Relaxed surfaces of NbV2C2 (R-3m)

Miller indices refer to the conventional cell with roughly a = 3.0 Å, c = 21.2 Å. A slab's termination, or an adsorbate's site, needn't be the most stable one. Unless it was free, the lattice is the bulk crystal's, which may come from another functional.

A (01-15) slab (8 C, 4 Nb and 8 V atoms), relaxed in RPBE:
20
Lattice="3.0503 0 0 1.5252 8.3402 0 0 0 21.9634" pbc="T T F"
C 3.051 1.157 7.547
C 3.051 4.426 7.519
Nb 1.526 2.809 7.679
V 1.526 5.698 7.722
V 3.051 8.221 7.914
V 3.052 4.334 9.712
C 1.526 3.002 9.822
Nb 3.051 1.391 9.884
C 3.05 8.079 9.876
V 1.524 6.725 10.078
V 1.526 2.955 11.885
C 3.05 1.602 12.088
C 1.525 6.678 12.141
Nb 3.05 8.289 12.08
V 3.049 5.347 12.252
V 3.05 1.46 14.049
V 1.524 3.983 14.242
Nb 1.524 6.872 14.285
C 1.524 0.184 14.416
C 3.049 5.254 14.445

A (01-15) slab with H added as an adsorbate (16 C, 1 H, 8 Nb and 16 V atoms), relaxed in RPBE with the first 20 atoms held:
41
Lattice="6.1006 0 0 1.5252 8.3402 0 0 0 21.9634" pbc="T T F"
C 3.051 1.157 6.297
C 6.101 1.157 6.297
C 3.051 4.426 6.269
C 6.102 4.426 6.269
Nb 1.526 2.809 6.429
Nb 4.576 2.809 6.429
V 1.526 5.698 6.472
V 4.577 5.698 6.472
V 3.051 8.221 6.664
V 6.101 8.221 6.664
V 3.052 4.334 8.462
V 6.102 4.334 8.462
Nb 3.051 1.391 8.634
Nb 6.101 1.391 8.634
C 1.526 3.002 8.572
C 4.576 3.002 8.572
C 3.05 8.079 8.626
C 6.101 8.079 8.626
V 1.524 6.725 8.828
V 4.575 6.725 8.828
V 1.518 2.951 10.641
V 4.575 2.951 10.641
C 3.051 1.603 10.84
C 6.101 1.599 10.842
Nb 3.052 8.292 10.827
Nb 6.1 8.293 10.826
C 1.528 6.675 10.887
C 4.576 6.675 10.886
V 3.054 5.343 11.001
V 6.105 5.347 10.996
V 3.052 1.463 12.804
V 6.1 1.457 12.82
V 1.511 3.981 13.018
V 4.597 3.981 13.02
Nb 1.534 6.862 13.022
Nb 4.571 6.864 13.019
C 1.527 0.187 13.152
C 4.577 0.181 13.151
C 3.053 5.243 13.189
C 6.104 5.288 13.176
H 6.102 2.972 13.792

A (01-15) slab with H added as an adsorbate (16 C, 1 H, 8 Nb and 16 V atoms), relaxed in RPBE with the first 20 atoms held:
41
Lattice="6.1006 0 0 1.5252 8.3402 0 0 0 21.9634" pbc="T T F"
C 3.051 1.157 6.297
C 6.101 1.157 6.297
C 3.051 4.426 6.269
C 6.102 4.426 6.269
Nb 1.526 2.809 6.429
Nb 4.576 2.809 6.429
V 1.526 5.698 6.472
V 4.577 5.698 6.472
V 3.051 8.221 6.664
V 6.101 8.221 6.664
V 3.052 4.334 8.462
V 6.102 4.334 8.462
Nb 3.051 1.391 8.634
Nb 6.101 1.391 8.634
C 1.526 3.002 8.572
C 4.576 3.002 8.572
C 3.05 8.079 8.626
C 6.101 8.079 8.626
V 1.524 6.725 8.828
V 4.575 6.725 8.828
V 1.521 2.947 10.629
V 4.572 2.949 10.641
Nb 3.051 8.291 10.825
Nb 6.102 8.295 10.833
C 3.049 1.601 10.852
C 6.103 1.601 10.852
C 1.526 6.676 10.885
C 4.577 6.678 10.886
V 3.056 5.346 10.992
V 6.104 5.345 10.988
V 3.021 1.454 12.829
V 6.131 1.456 12.828
V 1.53 3.989 13.001
V 4.578 3.981 12.981
Nb 1.522 6.864 13.019
Nb 4.584 6.861 13.021
C 1.527 0.123 13.14
C 4.576 0.196 13.158
C 6.102 5.244 13.185
C 3.055 5.251 13.18
H 1.534 2.367 13.757
